Relaxed structures from a DFT study of these cases:
- an O vacancy with added 2 H near the interface of orthorhombic Hf0.5Zr0.5O2(100) on amorphous SiO2
- an O vacancy near the interface of orthorhombic Hf0.5Zr0.5O2(100) on amorphous SiO2

They can include metastable forms and reference structures, such as a clean host or a free molecule. Learned potentials proposed many of the starting structures, and made any amorphous part.

A periodic cell (H2Hf25O173Si37Zr25, charge +2), relaxed in r2SCAN:
262
Lattice="11.3069 0 0 0.0483 11.343 0 0 0 25.8547" pbc="T T T"
O 11.175 10.281 0.041
O 6.724 1.068 0.171
O 2.864 6.01 0.152
O 4.939 7.656 0.216
O 9.299 1.878 0.295
O 0.333 6.772 0.311
O 7.258 8.839 0.257
O 4.862 4.103 0.42
O 2.439 10.918 0.376
Zr 2.428 1.841 0.946
Zr 9.112 4.114 0.939
Hf 1.086 4.967 0.927
Hf 3.546 9.283 1.022
Zr 11.29 8.603 1.173
Zr 4.638 5.845 1.272
Zr 6.828 10.691 1.269
Hf 10.465 0.61 1.437
Hf 5.915 2.771 1.365
Hf 8.228 7.394 1.389
O 4.253 1.588 1.793
O 10.916 3.687 1.838
O 8.797 10.735 1.752
O 6.59 6.19 1.858
O 1.857 8.443 1.882
O 7.694 3.319 2.44
O 5.32 10.093 2.413
O 0.935 1.092 2.481
O 2.034 3.412 2.456
O 8.897 5.606 2.589
O 4.166 7.92 2.647
O 9.912 7.925 2.552
O 3.225 5.588 2.669
O 11.044 10.23 2.691
O 6.493 1.022 2.757
O 0.708 6.125 2.946
O 5.297 4.008 3.032
O 7.486 8.668 2.973
O 9.793 1.614 3.129
O 3.008 10.73 3.06
Zr 4.597 0.511 3.616
Zr 0.27 2.853 3.613
Zr 7.059 5.112 3.639
Zr 2.425 7.331 3.6
Zr 9.27 9.697 3.706
Hf 5.646 8.596 3.946
Hf 7.955 1.813 4.017
Hf 3.432 4.078 4.015
Hf 10.308 6.301 4.002
Hf 1.253 10.89 3.985
O 3.492 1.984 4.487
O 10.335 4.238 4.532
O 5.822 6.533 4.478
O 1.246 8.794 4.508
O 8.096 11.098 4.539
O 5.069 10.34 5.043
O 0.512 1.29 5.074
O 7.307 3.556 5.078
O 2.758 5.816 5.136
O 9.581 8.091 5.057
O 8.468 5.831 5.227
O 6.186 1.296 5.35
O 1.68 3.56 5.252
O 3.944 8.089 5.26
O 10.708 10.39 5.282
O 4.693 4.255 5.733
O 0.175 6.514 5.738
O 6.967 8.812 5.683
O 9.169 2.011 5.791
O 2.459 11.082 5.75
Zr 2.315 1.804 6.292
Zr 9.123 4.085 6.287
Zr 4.588 6.351 6.26
Zr 0.087 8.631 6.254
Zr 6.868 10.884 6.274
Hf 10.382 0.633 6.617
Hf 5.879 2.886 6.647
Hf 8.132 7.427 6.572
Hf 3.654 9.68 6.603
Hf 1.37 5.138 6.655
O 6.441 6.239 7.125
O 1.94 8.532 7.132
O 4.155 1.749 7.205
O 10.956 3.972 7.199
O 8.693 10.84 7.199
O 0.826 1.144 7.68
O 7.64 3.442 7.747
O 3.163 5.653 7.714
O 9.894 7.967 7.654
O 5.408 10.241 7.67
O 11.07 10.216 7.835
O 8.8 5.696 7.857
O 4.292 7.985 7.874
O 6.559 1.154 7.999
O 2.003 3.393 7.955
O 7.52 8.567 8.342
O 5.273 3.964 8.434
O 0.763 6.274 8.376
O 3.056 10.819 8.393
O 9.768 1.758 8.484
Zr 4.764 0.624 8.931
Zr 6.963 5.242 8.907
Zr 2.513 7.457 8.866
Zr 9.244 9.722 8.859
Zr 0.168 2.889 8.963
Hf 10.212 6.434 9.181
Hf 1.212 10.873 9.175
Hf 3.458 4.083 9.286
Hf 5.71 8.708 9.287
Hf 7.914 1.968 9.352
O 5.687 6.611 9.709
O 1.245 8.806 9.676
O 10.34 4.385 9.87
O 3.557 1.981 9.967
O 8.339 11.309 10.039
O 0.591 1.239 10.279
O 2.728 5.833 10.265
O 9.623 8.158 10.25
O 5.14 10.46 10.27
O 7.313 3.726 10.441
O 8.414 6.008 10.43
O 10.716 10.373 10.357
O 1.633 3.556 10.618
O 3.889 8.2 10.583
O 6.188 1.473 10.65
O 7.013 8.967 10.954
O 4.641 4.305 11.068
O 0.029 6.575 11.069
O 2.322 10.888 11.146
O 9.174 2.248 11.229
Zr 0.15 8.697 11.438
Zr 2.304 1.594 11.459
Zr 9.036 4.333 11.528
Zr 4.489 6.407 11.459
Hf 9.795 0.376 11.578
Hf 1.28 5.241 11.734
Zr 6.665 10.978 11.709
Hf 8.246 7.622 11.86
Hf 5.925 3.084 12.137
O 6.413 6.407 12.184
Hf 3.371 9.514 12.31
O 1.807 8.295 12.36
O 10.92 4.022 12.512
H 0.363 1.614 12.647
O 8.384 11.055 12.636
O 2.895 5.886 12.837
O 9.9 8.373 12.884
O 3.477 1.119 13.01
O 8.843 5.88 13.045
O 10.949 10.615 12.99
O 5.125 10.447 13.122
O 6.07 1.317 13.175
O 7.487 3.876 13.233
O 4.613 7.733 13.227
O 1.912 3.379 13.294
Si 0.333 2.907 13.4
O 7.289 8.34 13.549
O 4.568 3.546 13.607
Si 6.125 7.269 13.605
Si 4.774 0.564 13.838
O 0.759 5.97 13.899
Si 10.329 9.497 14.023
Si 7.848 5.202 14.181
H 11.333 6.538 14.172
O 2.723 9.966 14.171
Si 3.203 3.585 14.421
Si 2.34 6.243 14.361
O 6.522 6.063 14.651
O 10.995 2.57 14.774
O 0.313 8.833 14.75
O 2.893 4.981 15.185
O 2.523 7.561 15.212
Si 1.873 9.063 15.183
O 9.205 9.707 15.159
O 4.733 0.721 15.454
O 2.863 2.429 15.492
O 8.731 4.991 15.507
O 0.312 0.283 15.978
Si 11.019 1.759 16.185
Si 4.083 1.887 16.418
O 9.517 7.383 16.38
O 9.469 1.617 16.577
O 5.04 3.205 16.57
Si 9.2 8.973 16.63
O 1.774 9.613 16.711
Si 9.407 5.809 16.755
O 10.822 5.075 17.053
O 0.532 2.681 17.221
Si 0.518 10.522 17.187
O 7.485 3.115 17.348
O 7.778 9.137 17.427
O 10.448 9.672 17.414
Si 6.027 3.617 17.795
O 3.635 1.444 17.908
Si 8.691 2.203 17.868
Si 11.105 3.841 18.094
O 8.63 5.624 18.131
O 6.091 5.192 18.189
O 0.754 0.053 18.513
O 8.106 0.957 18.687
O 9.758 3.127 18.678
Si 7.066 8.927 18.907
O 5.552 2.757 19.073
Si 7.336 5.837 19.05
O 5.45 9.056 19.173
O 0.717 4.326 19.3
O 7.325 7.406 19.347
Si 4.239 1.865 19.381
O 1.277 6.905 19.67
O 7.767 9.986 19.9
Si 8.439 0.077 19.998
O 0.582 9.39 20.03
Si 0.303 10.963 19.998
O 4.695 0.537 20.149
O 10.055 11.227 20.151
O 3.287 2.675 20.427
O 7.486 5.059 20.449
Si 1.174 5.439 20.356
O 3.085 8.723 20.421
Si 1.547 8.237 20.56
Si 4.69 8.79 20.607
O 2.638 5.121 20.932
O 0.998 0.449 21.144
O 5.086 4.38 21.216
O 7.957 0.913 21.264
O 5.199 7.436 21.344
Si 3.574 3.932 21.448
O 0.176 5.515 21.636
Si 4.688 0.154 21.73
Si 6.588 4.622 21.721
O 5.078 9.931 21.697
O 1.043 7.944 22.078
O 7.209 3.263 22.306
O 3.263 0.398 22.394
Si 7.223 1.665 22.449
Si 1.696 0.653 22.57
O 5.735 1.054 22.571
Si 0.438 6.615 22.806
O 6.505 5.777 22.857
Si 5.468 7.024 22.889
O 3.383 3.697 23.048
O 1.408 2.135 23.16
O 4.086 6.686 23.649
O 10.39 6.756 23.671
O 6.174 8.227 23.74
O 1.214 10.926 23.679
O 8.087 1.384 23.797
O 1.601 6.206 23.842
Si 2.519 2.856 24.131
Si 2.813 6.938 24.645
O 3.32 1.74 24.974
O 2.642 8.468 25.156
Si 5.883 8.682 25.241
Si 7.923 1.899 25.289
Si 10.184 6.438 25.258
Si 1.13 11.107 25.263
O 1.873 3.583 25.491
O 10.681 4.786 25.519
O 5.207 10.105 25.633
O 7.431 3.402 25.653
O 0.592 1.232 25.801
O 8.638 5.894 25.819
O 9.68 7.986 25.85

A periodic cell (H2Hf25O173Si37Zr25), relaxed in r2SCAN:
262
Lattice="11.3069 0 0 0.0483 11.343 0 0 0 25.8547" pbc="T T T"
O 9.68 7.991 0.004
O 11.185 10.275 0.04
O 6.731 1.062 0.137
O 9.304 1.858 0.248
O 2.87 6.013 0.159
O 4.935 7.66 0.239
O 0.338 6.781 0.315
O 7.256 8.846 0.264
O 4.887 4.124 0.388
O 2.444 10.928 0.386
Zr 9.106 4.113 0.929
Hf 1.089 4.974 0.944
Zr 2.419 1.846 0.961
Hf 3.55 9.307 1.078
Zr 11.289 8.607 1.193
Hf 5.913 2.775 1.34
Zr 4.639 5.839 1.295
Zr 6.83 10.704 1.278
Hf 10.459 0.613 1.438
Hf 8.226 7.4 1.402
O 8.795 10.737 1.743
O 4.253 1.6 1.782
O 10.91 3.681 1.816
O 6.589 6.202 1.853
O 1.854 8.447 1.886
O 7.682 3.323 2.41
O 2.022 3.417 2.437
O 5.319 10.091 2.417
O 0.931 1.093 2.471
O 8.89 5.611 2.581
O 9.908 7.93 2.563
O 6.485 1.028 2.734
O 3.198 5.591 2.662
O 4.153 7.926 2.674
O 11.033 10.239 2.695
O 0.693 6.126 2.937
O 5.282 4.035 2.992
O 7.482 8.669 2.978
O 3.007 10.729 3.04
O 9.777 1.624 3.103
Zr 4.6 0.517 3.629
Zr 0.255 2.859 3.618
Zr 7.053 5.122 3.646
Zr 2.414 7.335 3.629
Zr 9.264 9.7 3.733
Hf 7.944 1.818 4.017
Hf 3.424 4.086 4.018
Hf 10.298 6.306 4.018
Hf 5.646 8.599 3.975
Hf 1.252 10.89 3.995
O 3.482 1.993 4.459
O 10.316 4.242 4.508
O 5.814 6.534 4.469
O 1.241 8.8 4.508
O 8.081 11.105 4.527
O 5.054 10.346 5.045
O 0.497 1.293 5.05
O 7.288 3.561 5.053
O 2.75 5.821 5.128
O 9.566 8.098 5.067
O 1.666 3.57 5.22
O 8.461 5.838 5.229
O 6.167 1.302 5.323
O 3.942 8.09 5.284
O 10.711 10.386 5.288
O 4.679 4.259 5.715
O 0.176 6.528 5.723
O 6.955 8.817 5.688
O 2.458 11.086 5.738
O 9.157 2.016 5.757
Zr 2.294 1.818 6.294
Zr 9.1 4.09 6.301
Zr 4.572 6.354 6.292
Zr 0.073 8.639 6.292
Zr 6.84 10.899 6.304
Hf 10.356 0.636 6.628
Hf 8.124 7.439 6.607
Hf 3.634 9.687 6.639
Hf 5.854 2.883 6.657
Hf 1.364 5.145 6.66
O 6.425 6.251 7.121
O 1.922 8.541 7.144
O 4.129 1.747 7.186
O 10.943 3.987 7.156
O 8.677 10.823 7.176
O 0.818 1.143 7.645
O 7.616 3.451 7.72
O 3.145 5.664 7.703
O 9.891 7.967 7.663
O 5.389 10.241 7.676
O 1.993 3.401 7.9
O 8.78 5.708 7.864
O 4.265 7.989 7.901
O 11.042 10.233 7.866
O 6.511 1.165 7.965
O 9.743 1.761 8.4
O 5.245 3.968 8.42
O 0.75 6.272 8.364
O 7.505 8.567 8.352
O 3.037 10.823 8.406
Zr 0.162 2.886 8.935
Zr 6.94 5.249 8.93
Zr 2.499 7.433 8.912
Zr 9.219 9.751 8.913
Zr 4.716 0.667 8.981
Hf 10.212 6.433 9.212
Hf 1.201 10.874 9.217
Hf 7.909 1.955 9.336
Hf 3.432 4.049 9.325
Hf 5.691 8.713 9.311
O 5.669 6.617 9.716
O 1.223 8.789 9.686
O 10.292 4.379 9.809
O 3.484 2 9.973
O 8.267 11.3 9.959
O 0.557 1.245 10.21
O 2.726 5.812 10.273
O 9.617 8.161 10.264
O 5.127 10.472 10.271
O 7.286 3.74 10.42
O 8.405 6.014 10.436
O 10.698 10.384 10.414
O 1.544 3.569 10.5
O 6.16 1.483 10.613
O 3.876 8.216 10.624
O 6.998 8.948 10.964
O 9.139 2.238 11.068
O 4.636 4.307 11.071
O 0.031 6.527 11.096
O 2.232 10.89 11.185
Zr 9.046 4.315 11.506
Zr 4.452 6.412 11.495
Zr 0.148 8.685 11.465
Zr 2.144 1.662 11.602
Hf 9.926 0.464 11.687
Zr 6.704 10.984 11.672
Hf 1.236 5.099 11.815
Hf 8.243 7.61 11.879
Hf 5.937 3.086 12.126
O 6.405 6.382 12.189
Hf 3.332 9.594 12.345
O 1.797 8.35 12.407
O 10.862 3.92 12.5
O 8.44 10.995 12.555
O 2.833 5.958 12.816
O 9.913 8.322 12.92
O 3.501 1.014 12.985
O 2.143 3.397 13
O 8.853 5.868 13.043
O 11.001 10.545 13.036
O 6.112 1.286 13.129
O 5.178 10.402 13.126
Si 11.216 2.424 13.17
O 7.533 3.843 13.223
H 9.792 1.771 13.333
O 4.615 7.678 13.291
O 4.685 3.531 13.631
Si 6.129 7.219 13.624
O 7.298 8.29 13.579
Si 4.821 0.534 13.808
O 0.725 5.926 13.929
Si 10.345 9.451 14.044
Si 7.883 5.168 14.175
H 11.279 6.474 14.18
Si 3.202 3.56 14.261
O 2.739 9.937 14.254
Si 2.307 6.22 14.364
O 0.194 2.63 14.743
O 6.555 6.012 14.663
O 0.301 8.803 14.832
O 2.909 4.935 15.102
Si 1.868 9.028 15.242
O 9.201 9.69 15.162
O 2.487 7.512 15.268
O 4.809 0.724 15.429
O 2.938 2.429 15.4
O 8.772 4.977 15.513
O 0.358 0.298 16.011
Si 11.228 1.851 16.11
Si 4.136 1.917 16.346
O 9.631 1.839 16.421
O 9.534 7.374 16.41
O 5.127 3.199 16.568
Si 9.205 8.965 16.627
Si 9.45 5.792 16.756
O 1.752 9.592 16.776
O 10.877 5.08 17.063
Si 0.502 10.537 17.206
O 0.681 2.702 17.262
O 7.562 3.07 17.392
O 7.771 9.127 17.409
O 10.422 9.692 17.433
O 3.656 1.487 17.848
Si 8.849 2.21 17.784
Si 6.098 3.575 17.803
Si 11.203 3.846 18.091
O 8.685 5.606 18.146
O 6.154 5.15 18.217
O 0.68 0.079 18.545
O 8.395 0.865 18.545
O 9.861 3.12 18.676
Si 7.083 8.928 18.892
O 5.602 2.707 19.076
Si 7.389 5.832 19.056
O 5.469 9.04 19.172
Si 4.242 1.867 19.332
O 0.78 4.348 19.319
O 7.361 7.409 19.336
O 1.338 6.916 19.69
O 7.767 10.025 19.862
Si 8.503 0.087 19.954
O 0.629 9.391 20.021
Si 0.312 10.957 20.037
O 4.621 0.511 20.101
O 10.069 11.153 20.34
O 3.324 2.699 20.399
Si 1.223 5.453 20.378
O 7.535 5.098 20.481
O 3.12 8.745 20.459
Si 1.585 8.25 20.578
Si 4.727 8.8 20.617
O 2.68 5.136 20.971
O 1.055 0.446 21.149
O 7.928 1.035 21.11
O 5.13 4.384 21.214
Si 3.617 3.931 21.448
O 5.228 7.45 21.362
O 0.208 5.537 21.645
Si 4.696 0.17 21.689
Si 6.622 4.652 21.736
O 5.138 9.957 21.68
O 1.055 7.967 22.09
O 7.254 3.303 22.33
O 3.298 0.388 22.416
Si 7.246 1.7 22.384
O 5.748 1.108 22.477
Si 1.73 0.654 22.585
Si 0.455 6.636 22.821
O 6.517 5.797 22.878
Si 5.475 7.039 22.912
O 3.427 3.678 23.045
O 1.44 2.141 23.157
O 8.082 1.361 23.74
O 4.091 6.696 23.658
O 10.401 6.773 23.675
O 1.233 10.929 23.686
O 6.168 8.247 23.762
O 1.617 6.227 23.851
Si 2.547 2.861 24.142
Si 2.824 6.958 24.669
O 3.337 1.743 24.984
Si 7.928 1.886 25.244
O 2.654 8.486 25.17
Si 10.19 6.447 25.267
Si 5.872 8.69 25.269
Si 1.138 11.105 25.273
O 1.884 3.593 25.486
O 10.686 4.797 25.513
O 7.446 3.393 25.607
O 5.199 10.114 25.65
O 0.595 1.233 25.791
O 8.639 5.9 25.815

A periodic cell (H2Hf25O173Si37Zr25, charge +2), relaxed in r2SCAN:
262
Lattice="11.3069 0 0 0.0483 11.343 0 0 0 25.8547" pbc="T T T"
O 11.157 10.273 0.025
O 6.704 1.068 0.14
O 2.846 6.002 0.118
O 4.916 7.663 0.232
O 9.283 1.865 0.26
O 0.319 6.769 0.28
O 7.241 8.841 0.26
O 4.861 4.111 0.374
O 2.42 10.915 0.363
Zr 2.407 1.833 0.933
Zr 9.093 4.105 0.911
Hf 1.074 4.963 0.898
Hf 3.531 9.292 1.03
Zr 11.27 8.596 1.156
Hf 5.9 2.773 1.325
Zr 4.618 5.833 1.253
Zr 6.808 10.7 1.253
Hf 10.448 0.605 1.415
Hf 8.211 7.393 1.377
O 8.776 10.734 1.735
O 4.238 1.601 1.772
O 10.897 3.692 1.81
O 6.567 6.199 1.838
O 1.838 8.441 1.858
O 7.669 3.327 2.403
O 2.012 3.415 2.429
O 5.31 10.095 2.407
O 0.914 1.096 2.453
O 9.89 7.932 2.537
O 3.185 5.596 2.63
O 8.872 5.613 2.579
O 6.474 1.032 2.726
O 4.132 7.942 2.682
O 11.026 10.233 2.674
O 0.679 6.142 2.925
O 5.271 4.037 2.985
O 7.468 8.659 2.979
O 2.995 10.743 3.028
O 9.771 1.625 3.096
Zr 4.587 0.519 3.6
Zr 0.245 2.862 3.588
Zr 7.037 5.128 3.618
Zr 2.384 7.334 3.591
Zr 9.243 9.709 3.691
Hf 7.936 1.825 3.988
Hf 3.413 4.092 3.982
Hf 10.281 6.317 3.991
Hf 5.63 8.604 3.959
Hf 1.242 10.897 3.965
O 3.479 2.001 4.454
O 10.316 4.257 4.504
O 5.813 6.541 4.473
O 1.238 8.812 4.496
O 8.071 11.115 4.513
O 0.497 1.298 5.034
O 7.288 3.573 5.044
O 9.558 8.11 5.05
O 5.046 10.355 5.04
O 2.747 5.829 5.099
O 1.661 3.577 5.22
O 8.448 5.854 5.238
O 6.159 1.317 5.314
O 3.963 8.093 5.331
O 10.694 10.403 5.259
O 4.68 4.275 5.702
O 0.169 6.546 5.71
O 6.951 8.836 5.695
O 2.461 11.097 5.732
O 9.151 2.035 5.75
Zr 0.046 8.662 6.243
Zr 2.309 1.821 6.26
Zr 9.1 4.104 6.266
Zr 4.58 6.338 6.265
Zr 6.841 10.914 6.273
Hf 10.358 0.65 6.582
Hf 5.876 2.9 6.625
Hf 1.359 5.16 6.611
Hf 8.11 7.461 6.589
Hf 3.649 9.706 6.628
O 1.908 8.569 7.114
O 4.129 1.809 7.196
O 10.936 4.014 7.159
O 6.416 6.287 7.155
O 8.674 10.853 7.151
O 0.81 1.18 7.621
O 7.631 3.476 7.72
O 3.13 5.688 7.672
O 9.869 8 7.65
O 5.397 10.273 7.682
O 11.031 10.258 7.838
O 1.987 3.431 7.919
O 8.785 5.726 7.884
O 6.515 1.219 7.95
O 4.228 8.056 8.023
O 0.734 6.314 8.343
O 9.763 1.786 8.412
O 5.277 4.019 8.407
O 7.489 8.586 8.392
O 3.038 10.879 8.389
Zr 2.406 7.49 8.832
Zr 4.739 0.676 8.946
Zr 0.16 2.938 8.904
Zr 6.974 5.257 8.911
Zr 9.182 9.799 8.895
Hf 1.182 10.95 9.135
Hf 10.185 6.522 9.192
Hf 7.933 1.941 9.316
Hf 3.47 4.067 9.26
Hf 5.697 8.762 9.37
O 1.235 8.887 9.671
O 5.715 6.649 9.783
O 10.429 4.47 9.874
O 8.119 11.272 9.861
O 3.524 2.016 9.977
O 0.587 1.339 10.188
O 2.804 5.886 10.224
O 9.603 8.223 10.269
O 5.141 10.533 10.293
O 7.367 3.747 10.419
O 10.669 10.51 10.394
O 8.438 6.029 10.471
O 6.204 1.529 10.627
O 1.662 3.618 10.567
O 4.05 8.289 10.922
O 4.681 4.319 11.04
O 0.094 6.672 11.031
O 9.27 2.271 11.104
O 7.017 8.961 11.077
O 2.161 10.998 11.108
Zr 2.185 1.696 11.549
Zr 9.134 4.309 11.495
Zr 4.532 6.384 11.455
Zr 0.124 8.802 11.455
Hf 1.318 5.293 11.614
Zr 6.793 11.012 11.687
Hf 10.188 0.574 11.753
Hf 8.229 7.587 11.932
Hf 6.025 3.051 12.064
O 6.381 6.306 12.314
O 1.8 8.477 12.336
Hf 3.278 9.801 12.299
H 0.431 1.514 12.537
O 8.544 11.254 12.507
O 11.048 4.194 12.56
O 2.748 6.045 12.85
O 3.453 0.846 12.949
O 9.88 8.321 12.899
O 11.012 10.481 13.049
O 6.076 1.258 13.12
O 8.881 5.793 13.053
O 5.205 10.335 13.139
O 7.671 3.69 13.225
O 2 3.442 13.314
O 4.623 3.392 13.475
O 7.279 8.132 13.724
Si 4.814 0.469 13.804
Si 0.442 3.705 13.94
Si 6.258 6.941 13.85
O 4.645 7.192 13.907
Si 10.35 9.383 14.07
Si 8.068 4.965 14.214
O 2.766 9.867 14.269
Si 3.338 3.612 14.372
Si 3.228 6.463 14.378
O 11.069 2.426 14.585
O 0.677 5.015 14.824
O 6.737 5.719 14.797
O 0.305 8.746 14.834
O 3.442 5.052 15.104
O 9.185 9.636 15.156
O 2.45 7.461 15.32
Si 1.859 8.987 15.256
O 4.728 0.699 15.413
O 2.933 2.513 15.48
O 9.016 4.816 15.514
H 0.443 5.094 15.776
O 0.297 0.233 15.955
Si 11.043 1.733 16.059
Si 4.117 1.87 16.392
O 9.463 7.322 16.428
O 9.493 1.656 16.47
O 5.144 3.124 16.573
Si 9.164 8.925 16.634
Si 9.463 5.753 16.796
O 1.735 9.584 16.775
O 0.556 2.711 17.068
O 10.92 5.121 17.203
Si 0.463 10.502 17.193
O 7.545 3.027 17.438
O 7.736 9.112 17.409
O 10.398 9.637 17.42
Si 8.786 2.115 17.848
Si 6.077 3.523 17.837
O 3.619 1.44 17.874
Si 11.189 3.761 18.113
O 8.636 5.488 18.125
O 6.109 5.098 18.234
O 0.596 0.103 18.501
O 8.325 0.799 18.631
O 9.858 3.024 18.672
Si 7.058 8.868 18.895
O 5.575 2.645 19.092
Si 7.362 5.766 19.063
O 5.445 8.959 19.165
O 0.817 4.185 19.329
O 7.374 7.345 19.293
Si 4.218 1.806 19.366
O 1.266 6.81 19.631
O 0.722 9.362 19.876
O 7.733 9.932 19.901
Si 0.309 10.903 19.998
Si 8.539 11.32 20.011
O 4.604 0.444 20.111
O 10.064 11.003 20.331
O 3.304 2.646 20.421
Si 1.207 5.36 20.358
O 3.115 8.561 20.443
O 7.524 5.043 20.488
Si 1.554 8.157 20.499
Si 4.711 8.699 20.612
O 2.679 5.102 20.939
O 1.04 0.397 21.114
O 7.965 0.921 21.184
O 5.12 4.34 21.205
Si 3.607 3.899 21.444
O 5.28 7.373 21.353
O 0.195 5.448 21.626
Si 4.671 0.089 21.699
Si 6.61 4.587 21.744
O 5.071 9.867 21.68
O 0.943 7.928 21.989
O 7.224 3.22 22.313
O 3.274 0.342 22.414
Si 7.23 1.619 22.406
O 5.743 1.004 22.489
Si 1.706 0.618 22.556
Si 0.41 6.596 22.767
O 6.51 5.718 22.902
Si 5.492 6.982 22.912
O 3.406 3.669 23.041
O 1.425 2.11 23.125
O 4.089 6.679 23.645
O 10.365 6.729 23.639
O 1.193 10.907 23.663
O 8.072 1.319 23.766
O 1.597 6.246 23.795
O 6.186 8.193 23.76
Si 2.521 2.836 24.114
Si 2.805 6.949 24.625
O 3.313 1.724 24.967
O 2.641 8.476 25.142
Si 7.911 1.881 25.248
Si 10.167 6.43 25.234
Si 5.866 8.675 25.247
Si 1.113 11.096 25.246
O 1.859 3.574 25.461
O 10.666 4.78 25.49
O 7.427 3.39 25.601
O 5.192 10.104 25.621
O 0.574 1.225 25.774
O 8.622 5.889 25.806
O 9.662 7.977 25.827
